Relaxed structures from a DFT study of interstitial H at the 1/2⟨111⟩ edge dislocation in Fe (Im-3m)

They can include metastable forms and reference structures, such as a clean host or a free molecule. Learned potentials proposed many of the starting structures, and made any amorphous part.

The defect in the dipole's cell (Fe414H, net moment 945.6 μB), relaxed in RPBE with the first 228 atoms held:
415
Lattice="28.8571 0 0 0.4601 24.302 -2.3368 0 0 7.0104" pbc="T T T"
Fe 0.606 15.337 -1.153
Fe 3.03 15.437 -1.166
Fe 5.468 15.49 -1.177
Fe 7.91 15.481 -1.188
Fe 0.394 19.401 -1.163
Fe 2.925 19.487 -1.174
Fe 5.448 19.534 -1.18
Fe 7.968 19.529 -1.183
Fe 29.063 23.362 -1.181
Fe 2.821 23.474 -1.182
Fe 5.424 23.541 -1.181
Fe 8.023 23.536 -1.177
Fe 2.915 5.142 -0.064
Fe 28.783 9.1 -0.054
Fe 2.311 9.251 -0.061
Fe 26.78 0.944 -0.008
Fe 0.549 1.071 -0.01
Fe 11.109 1.099 -0.01
Fe 3.186 1.189 -0.013
Fe 5.828 1.248 -0.012
Fe 8.47 1.211 -0.008
Fe 16.495 4.833 -0.001
Fe 19.018 4.776 -0.006
Fe 21.538 4.771 -0.01
Fe 24.061 4.819 -0.016
Fe 13.961 4.927 0.011
Fe 26.592 4.905 -0.027
Fe 0.289 5.014 -0.045
Fe 11.392 5.044 0.03
Fe 5.758 5.228 -0.026
Fe 8.711 5.183 0.043
Fe 23.954 8.869 -0.023
Fe 14.227 9.005 0.023
Fe 26.378 8.969 -0.037
Fe 11.831 9.144 0.037
Fe 9.452 9.302 0.034
Fe 4.689 9.391 -0.038
Fe 7.072 9.419 0.002
Fe 28.705 13.234 0.001
Fe 2.25 13.361 -0.005
Fe 4.665 13.447 -0.009
Fe 9.506 13.398 -0.017
Fe 7.088 13.461 -0.014
Fe 2.163 17.444 0.007
Fe 4.634 17.507 -0.006
Fe 7.11 17.518 -0.016
Fe 28.28 21.35 -0.007
Fe 2.012 21.458 -0.012
Fe 4.582 21.529 -0.014
Fe 7.143 21.545 -0.011
Fe 3.989 7.301 1.024
Fe 23.175 6.814 1.149
Fe 25.643 6.891 1.134
Fe 28.095 6.998 1.107
Fe 1.65 7.131 1.064
Fe 27.935 11.119 1.145
Fe 1.472 11.263 1.141
Fe 3.871 11.389 1.146
Fe 8.722 15.464 1.146
Fe 23.259 2.795 1.161
Fe 25.834 2.881 1.157
Fe 12.964 2.98 1.162
Fe 28.434 2.996 1.153
Fe 2.218 3.128 1.152
Fe 10.323 3.118 1.163
Fe 4.911 3.227 1.159
Fe 7.631 3.224 1.157
Fe 18.226 6.809 1.169
Fe 20.7 6.785 1.16
Fe 15.76 6.883 1.184
Fe 13.311 6.99 1.209
Fe 6.277 7.383 1.156
Fe 11.085 11.263 1.173
Fe 6.279 11.443 1.156
Fe 8.687 11.389 1.167
Fe 1.412 15.374 1.179
Fe 3.842 15.461 1.167
Fe 6.282 15.494 1.156
Fe 1.239 19.433 1.169
Fe 3.766 19.508 1.161
Fe 6.288 19.538 1.156
Fe 8.808 19.515 1.152
Fe 1.079 23.402 1.155
Fe 3.69 23.502 1.155
Fe 6.29 23.548 1.157
Fe 8.89 23.518 1.16
Fe 10.902 7.126 1.251
Fe 8.564 7.299 1.29
Fe 27.654 0.986 2.328
Fe 1.427 1.114 2.326
Fe 4.066 1.218 2.324
Fe 6.708 1.246 2.328
Fe 9.35 1.18 2.329
Fe 17.337 4.809 2.334
Fe 19.858 4.768 2.329
Fe 22.378 4.782 2.325
Fe 24.903 4.844 2.318
Fe 14.808 4.893 2.343
Fe 27.439 4.939 2.305
Fe 1.152 5.053 2.284
Fe 3.833 5.187 2.271
Fe 6.786 5.226 2.34
Fe 22.33 8.826 2.321
Fe 24.764 8.898 2.31
Fe 27.182 9.01 2.294
Fe 0.723 9.148 2.278
Fe 3.103 9.303 2.28
Fe 5.483 9.419 2.311
Fe 0.647 13.279 2.336
Fe 3.054 13.396 2.331
Fe 7.895 13.448 2.322
Fe 5.472 13.461 2.327
Fe 2.986 17.47 2.34
Fe 5.46 17.516 2.328
Fe 7.935 17.51 2.319
Fe 29.146 21.389 2.329
Fe 2.87 21.486 2.324
Fe 5.436 21.541 2.324
Fe 7.997 21.536 2.327
Fe 12.255 5.003 2.36
Fe 9.629 5.136 2.378
Fe 15.03 8.964 2.354
Fe 12.627 9.095 2.37
Fe 10.243 9.249 2.376
Fe 7.866 9.39 2.351
Fe 0.522 17.382 2.358
Fe 28.905 7.039 3.431
Fe 2.44 7.182 3.382
Fe 4.756 7.35 3.377
Fe 24.116 2.819 3.496
Fe 13.833 2.939 3.498
Fe 26.697 2.917 3.492
Fe 0.451 3.039 3.488
Fe 11.209 3.071 3.5
Fe 3.111 3.171 3.49
Fe 5.817 3.244 3.495
Fe 8.532 3.199 3.496
Fe 19.05 6.795 3.502
Fe 21.525 6.789 3.493
Fe 23.999 6.835 3.481
Fe 16.581 6.854 3.515
Fe 26.463 6.924 3.462
Fe 14.125 6.951 3.536
Fe 26.337 11.027 3.485
Fe 28.733 11.167 3.479
Fe 2.27 11.309 3.478
Fe 4.673 11.418 3.485
Fe 7.082 11.437 3.497
Fe 9.487 11.352 3.507
Fe 28.659 15.296 3.527
Fe 2.22 15.408 3.512
Fe 4.654 15.479 3.5
Fe 7.096 15.491 3.49
Fe 2.083 19.462 3.503
Fe 4.607 19.524 3.496
Fe 7.127 19.537 3.492
Fe 28.189 23.32 3.493
Fe 1.951 23.44 3.492
Fe 4.557 23.525 3.493
Fe 7.157 23.547 3.496
Fe 9.758 23.492 3.498
Fe 11.698 7.077 3.571
Fe 9.333 7.237 3.621
Fe 7.034 7.377 3.561
Fe 28.29 4.976 4.635
Fe 2.024 5.096 4.615
Fe 4.773 5.219 4.62
Fe 25.572 8.932 4.641
Fe 27.984 9.053 4.625
Fe 1.518 9.198 4.612
Fe 3.895 9.351 4.624
Fe 25.907 0.903 4.666
Fe 28.53 1.028 4.664
Fe 10.23 1.141 4.664
Fe 2.307 1.154 4.661
Fe 4.947 1.239 4.66
Fe 7.589 1.234 4.666
Fe 18.177 4.79 4.668
Fe 20.698 4.767 4.664
Fe 23.219 4.798 4.66
Fe 15.652 4.861 4.676
Fe 25.747 4.873 4.651
Fe 13.11 4.964 4.69
Fe 10.52 5.088 4.71
Fe 7.771 5.216 4.704
Fe 23.143 8.844 4.654
Fe 13.426 9.048 4.701
Fe 11.036 9.196 4.713
Fe 6.278 9.429 4.661
Fe 8.66 9.35 4.698
Fe 27.906 13.187 4.677
Fe 1.448 13.322 4.671
Fe 3.859 13.425 4.666
Fe 8.701 13.426 4.658
Fe 6.28 13.466 4.662
Fe 1.342 17.415 4.688
Fe 3.81 17.491 4.672
Fe 6.285 17.52 4.662
Fe 8.759 17.496 4.652
Fe 1.152 21.425 4.664
Fe 3.726 21.51 4.661
Fe 6.29 21.546 4.662
Fe 8.852 21.521 4.665
Fe 3.219 7.24 5.703
Fe 24.974 2.848 5.832
Fe 12.089 3.024 5.836
Fe 27.563 2.955 5.827
Fe 1.332 3.083 5.825
Fe 4.009 3.205 5.829
Fe 6.725 3.243 5.831
Fe 9.43 3.163 5.835
Fe 17.403 6.829 5.847
Fe 19.875 6.787 5.836
Fe 22.351 6.799 5.826
Fe 24.822 6.861 5.813
Fe 27.28 6.96 5.791
Fe 0.853 7.084 5.754
Fe 5.519 7.377 5.761
Fe 27.137 11.072 5.82
Fe 0.674 11.216 5.814
Fe 10.287 11.309 5.845
Fe 3.07 11.352 5.816
Fe 5.476 11.437 5.826
Fe 7.885 11.418 5.837
Fe 14.941 6.915 5.864
Fe 12.502 7.032 5.894
Fe 10.112 7.178 5.942
Fe 7.797 7.349 5.946
Fe 19.909 14.874 -1.186
Fe 17.526 14.99 -1.22
Fe 15.148 15.154 -1.224
Fe 12.753 15.298 -1.212
Fe 10.34 15.411 -1.198
Fe 18.292 19.118 -1.22
Fe 15.596 19.258 -1.219
Fe 13.024 19.378 -1.201
Fe 10.49 19.473 -1.189
Fe 18.523 23.09 -1.183
Fe 21.168 23.061 -1.18
Fe 23.807 23.121 -1.178
Fe 15.881 23.205 -1.178
Fe 26.441 23.237 -1.18
Fe 13.248 23.34 -1.175
Fe 10.629 23.46 -1.175
Fe 22.294 14.918 -1.146
Fe 24.67 15.06 -1.126
Fe 27.057 15.208 -1.135
Fe 21.294 19.077 -1.143
Fe 24.095 19.171 -1.122
Fe 26.703 19.292 -1.143
Fe 19.173 16.939 -0.118
Fe 16.86 17.119 -0.124
Fe 14.475 17.27 -0.075
Fe 16.361 0.843 -0.014
Fe 18.966 0.768 -0.013
Fe 21.565 0.767 -0.011
Fe 24.167 0.834 -0.009
Fe 13.742 0.964 -0.013
Fe 19.075 8.822 -0.001
Fe 21.517 8.814 -0.012
Fe 16.642 8.89 0.009
Fe 19.099 12.877 -0.013
Fe 21.51 12.866 -0.003
Fe 16.695 12.987 -0.023
Fe 23.915 12.957 0.006
Fe 14.303 13.135 -0.024
Fe 26.31 13.092 0.007
Fe 11.909 13.279 -0.021
Fe 28.561 17.346 0.029
Fe 12.039 17.389 -0.045
Fe 9.581 17.476 -0.026
Fe 17.568 21.138 -0.01
Fe 20.28 21.064 -0.014
Fe 22.996 21.107 -0.006
Fe 25.665 21.228 -0.002
Fe 14.902 21.279 -0.014
Fe 12.289 21.405 -0.012
Fe 9.708 21.5 -0.009
Fe 21.451 16.929 0.079
Fe 23.755 17.075 0.115
Fe 26.129 17.224 0.065
Fe 18.32 14.937 1.124
Fe 15.943 15.101 1.11
Fe 13.554 15.253 1.12
Fe 11.147 15.378 1.135
Fe 19.285 19.098 1.108
Fe 16.465 19.214 1.109
Fe 13.873 19.34 1.13
Fe 11.332 19.444 1.145
Fe 18.134 2.784 1.156
Fe 20.696 2.76 1.159
Fe 15.562 2.864 1.158
Fe 20.705 10.836 1.161
Fe 18.283 10.873 1.165
Fe 23.127 10.881 1.156
Fe 15.873 10.977 1.168
Fe 25.536 10.985 1.151
Fe 13.476 11.115 1.172
Fe 20.704 14.872 1.166
Fe 23.087 14.959 1.201
Fe 25.464 15.111 1.21
Fe 27.857 15.253 1.196
Fe 22.26 19.089 1.212
Fe 24.977 19.214 1.208
Fe 27.557 19.33 1.187
Fe 19.405 23.072 1.153
Fe 22.049 23.075 1.156
Fe 16.762 23.161 1.157
Fe 24.686 23.157 1.158
Fe 14.125 23.295 1.16
Fe 27.316 23.279 1.156
Fe 11.5 23.424 1.162
Fe 17.619 17.036 2.198
Fe 15.27 17.222 2.248
Fe 17.23 0.812 2.322
Fe 19.832 0.759 2.324
Fe 22.432 0.784 2.327
Fe 14.616 0.921 2.324
Fe 25.038 0.868 2.329
Fe 11.988 1.054 2.326
Fe 19.889 8.812 2.332
Fe 17.452 8.862 2.342
Fe 17.495 12.943 2.317
Fe 19.902 12.86 2.327
Fe 22.312 12.888 2.338
Fe 24.714 12.999 2.345
Fe 15.1 13.084 2.312
Fe 27.108 13.14 2.342
Fe 12.708 13.233 2.315
Fe 10.308 13.362 2.319
Fe 19.945 16.903 2.278
Fe 12.852 17.352 2.284
Fe 10.401 17.451 2.306
Fe 18.47 21.108 2.327
Fe 21.198 21.075 2.32
Fe 23.894 21.143 2.333
Fe 15.783 21.232 2.323
Fe 26.542 21.27 2.334
Fe 13.154 21.366 2.324
Fe 10.566 21.473 2.327
Fe 24.541 17.129 2.435
Fe 26.936 17.267 2.388
Fe 22.221 16.96 2.453
H 18.856 18.275 2.727
Fe 16.732 15.043 3.449
Fe 16.421 2.831 3.494
Fe 18.989 2.769 3.494
Fe 21.55 2.766 3.496
Fe 21.513 10.843 3.496
Fe 16.675 10.936 3.504
Fe 19.09 10.852 3.501
Fe 23.931 10.911 3.492
Fe 14.274 11.067 3.508
Fe 11.881 11.214 3.511
Fe 19.112 14.898 3.475
Fe 21.499 14.886 3.516
Fe 23.878 15.008 3.545
Fe 14.35 15.204 3.453
Fe 26.259 15.16 3.543
Fe 11.951 15.339 3.467
Fe 9.531 15.44 3.479
Fe 20.375 19.092 3.503
Fe 17.34 19.172 3.455
Fe 14.727 19.301 3.461
Fe 25.843 19.254 3.538
Fe 12.177 19.413 3.478
Fe 28.406 19.366 3.517
Fe 9.648 19.497 3.487
Fe 17.642 23.124 3.493
Fe 20.286 23.06 3.493
Fe 22.928 23.092 3.495
Fe 15.003 23.249 3.497
Fe 25.564 23.196 3.495
Fe 12.373 23.383 3.499
Fe 23.194 19.127 3.554
Fe 15.896 13.034 4.65
Fe 18.402 16.984 4.55
Fe 16.067 17.171 4.569
Fe 13.665 17.313 4.611
Fe 11.221 17.422 4.637
Fe 18.098 0.787 4.66
Fe 20.698 0.759 4.662
Fe 23.299 0.806 4.665
Fe 15.489 0.88 4.66
Fe 12.866 1.009 4.661
Fe 18.263 8.838 4.676
Fe 20.703 8.81 4.665
Fe 15.835 8.924 4.687
Fe 18.296 12.905 4.657
Fe 20.706 12.857 4.668
Fe 23.114 12.919 4.678
Fe 25.512 13.045 4.682
Fe 13.505 13.184 4.651
Fe 11.109 13.323 4.654
Fe 20.694 16.909 4.694
Fe 27.746 17.307 4.713
Fe 19.379 21.072 4.664
Fe 22.099 21.081 4.665
Fe 16.672 21.184 4.663
Fe 24.782 21.185 4.672
Fe 14.025 21.324 4.66
Fe 27.415 21.311 4.669
Fe 11.426 21.442 4.663
Fe 22.983 17.018 4.798
Fe 25.33 17.178 4.755
Fe 17.278 2.805 5.83
Fe 19.843 2.761 5.831
Fe 22.405 2.778 5.834
Fe 14.699 2.899 5.833
Fe 19.897 10.839 5.836
Fe 17.478 10.901 5.84
Fe 22.321 10.857 5.831
Fe 24.735 10.946 5.827
Fe 15.073 11.02 5.843
Fe 12.679 11.164 5.847

The defect in the dipole's cell (Fe414H, net moment 945.3 μB), relaxed in RPBE with the first 228 atoms held:
415
Lattice="28.8571 0 0 0.4601 24.302 -2.3368 0 0 7.0104" pbc="T T T"
Fe 3.03 15.437 -1.166
Fe 10.342 15.411 -1.198
Fe 5.468 15.49 -1.177
Fe 7.91 15.481 -1.188
Fe 2.925 19.487 -1.174
Fe 5.448 19.534 -1.18
Fe 7.968 19.529 -1.183
Fe 10.491 19.472 -1.189
Fe 2.821 23.474 -1.182
Fe 5.424 23.541 -1.181
Fe 8.023 23.536 -1.177
Fe 10.628 23.46 -1.176
Fe 2.915 5.142 -0.064
Fe 28.783 9.1 -0.054
Fe 2.311 9.251 -0.061
Fe 0.549 1.071 -0.01
Fe 11.109 1.099 -0.01
Fe 3.186 1.189 -0.013
Fe 5.828 1.248 -0.012
Fe 8.47 1.211 -0.008
Fe 16.495 4.833 -0.001
Fe 24.061 4.819 -0.016
Fe 13.961 4.927 0.011
Fe 26.592 4.905 -0.027
Fe 0.289 5.014 -0.045
Fe 11.392 5.044 0.03
Fe 5.758 5.228 -0.026
Fe 8.711 5.183 0.043
Fe 19.075 8.824 -0.002
Fe 21.517 8.815 -0.012
Fe 16.642 8.893 0.009
Fe 23.954 8.869 -0.023
Fe 14.227 9.005 0.023
Fe 26.378 8.969 -0.037
Fe 11.831 9.144 0.037
Fe 9.452 9.302 0.034
Fe 4.689 9.391 -0.038
Fe 7.072 9.419 0.002
Fe 28.705 13.234 0.001
Fe 11.911 13.28 -0.021
Fe 2.25 13.361 -0.005
Fe 4.665 13.447 -0.009
Fe 9.506 13.398 -0.017
Fe 7.088 13.461 -0.014
Fe 2.163 17.444 0.007
Fe 4.634 17.507 -0.006
Fe 7.11 17.518 -0.016
Fe 9.582 17.476 -0.026
Fe 2.012 21.458 -0.012
Fe 4.582 21.529 -0.014
Fe 7.143 21.545 -0.011
Fe 9.708 21.5 -0.01
Fe 3.989 7.301 1.024
Fe 23.175 6.814 1.149
Fe 25.643 6.891 1.134
Fe 28.095 6.998 1.107
Fe 1.65 7.131 1.064
Fe 27.935 11.119 1.145
Fe 1.472 11.263 1.141
Fe 3.871 11.389 1.146
Fe 11.15 15.378 1.134
Fe 8.722 15.464 1.146
Fe 12.964 2.98 1.162
Fe 28.434 2.996 1.153
Fe 2.218 3.128 1.152
Fe 10.323 3.118 1.163
Fe 4.911 3.227 1.159
Fe 7.631 3.224 1.157
Fe 18.226 6.809 1.169
Fe 20.7 6.785 1.16
Fe 15.76 6.883 1.184
Fe 13.311 6.99 1.209
Fe 6.277 7.383 1.156
Fe 15.874 10.981 1.167
Fe 25.536 10.984 1.151
Fe 13.477 11.117 1.171
Fe 11.085 11.263 1.173
Fe 6.279 11.443 1.156
Fe 8.687 11.389 1.167
Fe 1.412 15.374 1.179
Fe 3.842 15.461 1.167
Fe 6.282 15.494 1.156
Fe 3.766 19.508 1.161
Fe 6.288 19.538 1.156
Fe 8.808 19.515 1.152
Fe 3.69 23.502 1.155
Fe 6.29 23.548 1.157
Fe 8.89 23.518 1.16
Fe 10.902 7.126 1.251
Fe 8.564 7.299 1.29
Fe 1.427 1.114 2.326
Fe 11.988 1.054 2.325
Fe 4.066 1.218 2.324
Fe 6.708 1.246 2.328
Fe 9.35 1.18 2.329
Fe 24.903 4.844 2.318
Fe 14.808 4.893 2.343
Fe 27.439 4.939 2.305
Fe 1.152 5.053 2.284
Fe 3.833 5.187 2.271
Fe 6.786 5.226 2.34
Fe 19.888 8.814 2.332
Fe 22.33 8.826 2.321
Fe 17.452 8.864 2.342
Fe 24.764 8.898 2.31
Fe 27.182 9.01 2.294
Fe 0.723 9.148 2.278
Fe 3.103 9.303 2.28
Fe 5.483 9.419 2.311
Fe 12.71 13.235 2.315
Fe 0.647 13.279 2.336
Fe 3.054 13.396 2.331
Fe 7.895 13.448 2.322
Fe 10.309 13.363 2.319
Fe 5.472 13.461 2.327
Fe 2.986 17.47 2.34
Fe 5.46 17.516 2.328
Fe 7.935 17.51 2.319
Fe 10.404 17.451 2.306
Fe 2.87 21.486 2.324
Fe 5.436 21.541 2.324
Fe 7.997 21.536 2.327
Fe 10.565 21.472 2.327
Fe 12.255 5.003 2.36
Fe 9.629 5.136 2.378
Fe 15.03 8.964 2.354
Fe 12.627 9.095 2.37
Fe 10.243 9.249 2.376
Fe 7.866 9.39 2.351
Fe 28.905 7.039 3.431
Fe 2.44 7.182 3.382
Fe 4.756 7.35 3.377
Fe 0.451 3.039 3.488
Fe 11.209 3.071 3.5
Fe 3.111 3.171 3.49
Fe 5.817 3.244 3.495
Fe 8.532 3.199 3.496
Fe 19.05 6.795 3.502
Fe 21.525 6.789 3.493
Fe 23.999 6.835 3.481
Fe 16.581 6.854 3.515
Fe 26.463 6.924 3.462
Fe 14.125 6.951 3.536
Fe 26.337 11.027 3.485
Fe 14.275 11.069 3.506
Fe 11.882 11.214 3.51
Fe 28.733 11.167 3.479
Fe 2.27 11.309 3.478
Fe 4.673 11.418 3.485
Fe 7.082 11.437 3.497
Fe 9.487 11.352 3.507
Fe 2.22 15.408 3.512
Fe 9.533 15.44 3.479
Fe 4.654 15.479 3.5
Fe 7.096 15.491 3.49
Fe 2.083 19.462 3.503
Fe 4.607 19.524 3.496
Fe 7.127 19.537 3.492
Fe 9.649 19.496 3.487
Fe 1.951 23.44 3.492
Fe 4.557 23.525 3.493
Fe 7.157 23.547 3.496
Fe 9.758 23.492 3.498
Fe 11.698 7.077 3.571
Fe 9.333 7.237 3.621
Fe 7.034 7.377 3.561
Fe 28.29 4.976 4.635
Fe 2.024 5.096 4.615
Fe 4.773 5.219 4.62
Fe 25.572 8.932 4.641
Fe 27.984 9.053 4.625
Fe 1.518 9.198 4.612
Fe 3.895 9.351 4.624
Fe 28.53 1.028 4.664
Fe 10.23 1.141 4.664
Fe 2.307 1.154 4.661
Fe 4.947 1.239 4.66
Fe 7.589 1.234 4.666
Fe 15.652 4.861 4.676
Fe 25.747 4.873 4.651
Fe 13.11 4.964 4.69
Fe 10.52 5.088 4.71
Fe 7.771 5.216 4.704
Fe 18.263 8.841 4.675
Fe 20.703 8.811 4.664
Fe 23.143 8.844 4.654
Fe 15.835 8.926 4.686
Fe 13.426 9.048 4.701
Fe 11.036 9.196 4.713
Fe 6.278 9.429 4.661
Fe 8.66 9.35 4.698
Fe 1.448 13.322 4.671
Fe 11.11 13.323 4.654
Fe 3.859 13.425 4.666
Fe 8.701 13.426 4.658
Fe 6.28 13.466 4.662
Fe 3.81 17.491 4.672
Fe 6.285 17.52 4.662
Fe 8.759 17.496 4.652
Fe 3.726 21.51 4.661
Fe 6.29 21.546 4.662
Fe 8.852 21.521 4.665
Fe 3.219 7.24 5.703
Fe 12.089 3.024 5.836
Fe 27.563 2.955 5.827
Fe 1.332 3.083 5.825
Fe 4.009 3.205 5.829
Fe 6.725 3.243 5.831
Fe 9.43 3.163 5.835
Fe 17.403 6.829 5.847
Fe 19.875 6.787 5.836
Fe 22.351 6.799 5.826
Fe 24.822 6.861 5.813
Fe 27.28 6.96 5.791
Fe 0.853 7.084 5.754
Fe 5.519 7.377 5.761
Fe 15.074 11.024 5.842
Fe 27.137 11.072 5.82
Fe 0.674 11.216 5.814
Fe 12.679 11.165 5.846
Fe 10.287 11.309 5.845
Fe 3.07 11.352 5.816
Fe 5.476 11.437 5.826
Fe 7.885 11.418 5.837
Fe 14.941 6.915 5.864
Fe 12.502 7.032 5.894
Fe 10.112 7.178 5.942
Fe 7.797 7.349 5.946
Fe 19.912 14.878 -1.19
Fe 22.298 14.908 -1.156
Fe 17.532 15.002 -1.22
Fe 15.154 15.16 -1.223
Fe 0.607 15.336 -1.153
Fe 12.757 15.299 -1.211
Fe 18.246 19.118 -1.234
Fe 21.281 19.057 -1.186
Fe 15.579 19.262 -1.217
Fe 0.397 19.401 -1.164
Fe 13.02 19.377 -1.2
Fe 18.513 23.091 -1.179
Fe 21.157 23.051 -1.176
Fe 23.805 23.121 -1.182
Fe 15.873 23.209 -1.177
Fe 26.441 23.238 -1.182
Fe 13.243 23.342 -1.176
Fe 29.065 23.363 -1.182
Fe 24.675 15.054 -1.132
Fe 27.06 15.206 -1.138
Fe 24.097 19.163 -1.133
Fe 26.708 19.292 -1.147
Fe 19.189 16.947 -0.12
Fe 16.873 17.131 -0.111
Fe 14.481 17.271 -0.069
Fe 16.357 0.847 -0.011
Fe 18.963 0.767 -0.011
Fe 21.562 0.763 -0.01
Fe 24.167 0.834 -0.01
Fe 26.781 0.946 -0.009
Fe 13.739 0.966 -0.012
Fe 19.018 4.776 -0.007
Fe 21.538 4.771 -0.01
Fe 19.1 12.883 -0.015
Fe 21.51 12.864 -0.006
Fe 16.698 12.995 -0.023
Fe 23.916 12.952 0.002
Fe 14.306 13.139 -0.024
Fe 26.311 13.09 0.005
Fe 28.564 17.345 0.028
Fe 12.042 17.388 -0.043
Fe 17.54 21.143 -0.014
Fe 20.248 21.053 -0.027
Fe 23.01 21.108 -0.02
Fe 25.668 21.227 -0.007
Fe 14.887 21.284 -0.015
Fe 12.284 21.406 -0.013
Fe 28.284 21.352 -0.007
Fe 21.468 16.909 0.059
Fe 23.767 17.064 0.105
Fe 26.136 17.221 0.06
Fe 18.323 14.951 1.126
Fe 15.948 15.109 1.112
Fe 13.558 15.255 1.122
Fe 19.084 19.061 1.136
Fe 16.437 19.217 1.115
Fe 13.868 19.34 1.131
Fe 11.331 19.443 1.145
Fe 18.134 2.784 1.158
Fe 20.696 2.758 1.159
Fe 23.259 2.795 1.16
Fe 15.561 2.865 1.16
Fe 25.835 2.882 1.156
Fe 20.705 10.837 1.159
Fe 18.283 10.877 1.164
Fe 23.126 10.879 1.155
Fe 20.707 14.868 1.159
Fe 23.091 14.951 1.192
Fe 25.468 15.107 1.205
Fe 27.859 15.252 1.194
Fe 22.344 19.058 1.181
Fe 24.99 19.211 1.201
Fe 27.56 19.33 1.184
Fe 1.242 19.433 1.169
H 20.715 19.824 1.16
Fe 19.395 23.065 1.156
Fe 22.042 23.061 1.161
Fe 16.752 23.165 1.159
Fe 24.684 23.154 1.157
Fe 14.118 23.298 1.161
Fe 27.318 23.28 1.155
Fe 1.081 23.403 1.155
Fe 11.497 23.424 1.161
Fe 17.649 17.065 2.211
Fe 17.227 0.813 2.325
Fe 19.83 0.755 2.326
Fe 22.429 0.78 2.328
Fe 14.614 0.923 2.325
Fe 25.036 0.868 2.328
Fe 27.655 0.987 2.327
Fe 17.337 4.809 2.334
Fe 19.858 4.768 2.329
Fe 22.378 4.781 2.325
Fe 19.902 12.863 2.325
Fe 22.312 12.884 2.334
Fe 17.496 12.951 2.316
Fe 24.715 12.996 2.341
Fe 15.102 13.09 2.312
Fe 27.108 13.139 2.341
Fe 19.948 16.91 2.26
Fe 15.283 17.226 2.256
Fe 12.858 17.352 2.287
Fe 18.422 21.113 2.337
Fe 21.183 21.052 2.345
Fe 23.891 21.136 2.331
Fe 15.763 21.238 2.324
Fe 26.544 21.272 2.332
Fe 13.148 21.367 2.323
Fe 29.149 21.39 2.329
Fe 22.227 16.946 2.438
Fe 24.544 17.128 2.427
Fe 26.94 17.266 2.385
Fe 0.524 17.381 2.357
Fe 16.74 15.055 3.45
Fe 17.33 19.167 3.45
Fe 16.42 2.833 3.495
Fe 18.989 2.768 3.495
Fe 21.55 2.764 3.497
Fe 24.116 2.819 3.496
Fe 13.833 2.94 3.499
Fe 26.698 2.917 3.492
Fe 21.513 10.843 3.494
Fe 16.676 10.941 3.503
Fe 19.089 10.855 3.5
Fe 23.931 10.909 3.49
Fe 19.117 14.907 3.474
Fe 21.503 14.878 3.508
Fe 23.883 15.002 3.537
Fe 14.357 15.209 3.454
Fe 26.262 15.159 3.539
Fe 11.954 15.34 3.468
Fe 28.66 15.295 3.525
Fe 20.147 19.058 3.503
Fe 14.719 19.301 3.463
Fe 25.848 19.254 3.534
Fe 12.174 19.412 3.478
Fe 28.409 19.366 3.515
Fe 17.631 23.13 3.498
Fe 20.279 23.052 3.493
Fe 22.923 23.085 3.495
Fe 25.563 23.195 3.493
Fe 14.994 23.254 3.498
Fe 28.192 23.322 3.492
Fe 12.37 23.384 3.498
Fe 23.182 19.115 3.551
Fe 18.422 17.003 4.539
Fe 15.899 13.041 4.65
Fe 16.081 17.178 4.579
Fe 13.671 17.313 4.615
Fe 11.223 17.421 4.638
Fe 18.096 0.786 4.661
Fe 20.695 0.754 4.663
Fe 23.297 0.803 4.665
Fe 15.486 0.883 4.662
Fe 25.908 0.905 4.664
Fe 12.863 1.01 4.662
Fe 18.178 4.79 4.669
Fe 20.698 4.766 4.665
Fe 23.219 4.798 4.66
Fe 18.297 12.913 4.655
Fe 20.706 12.856 4.664
Fe 23.115 12.914 4.673
Fe 25.514 13.042 4.679
Fe 13.508 13.187 4.65
Fe 27.907 13.187 4.676
Fe 20.708 16.908 4.665
Fe 25.337 17.174 4.748
Fe 27.75 17.307 4.71
Fe 1.343 17.414 4.687
Fe 19.348 21.079 4.667
Fe 22.083 21.076 4.66
Fe 16.653 21.19 4.66
Fe 24.778 21.181 4.667
Fe 14.016 21.326 4.659
Fe 27.416 21.312 4.668
Fe 1.154 21.426 4.664
Fe 11.423 21.441 4.662
Fe 22.994 17.003 4.789
Fe 17.278 2.805 5.831
Fe 19.843 2.759 5.832
Fe 22.404 2.776 5.834
Fe 24.974 2.849 5.831
Fe 14.699 2.9 5.834
Fe 19.897 10.842 5.835
Fe 17.479 10.906 5.839
Fe 22.32 10.857 5.83
Fe 24.735 10.944 5.826
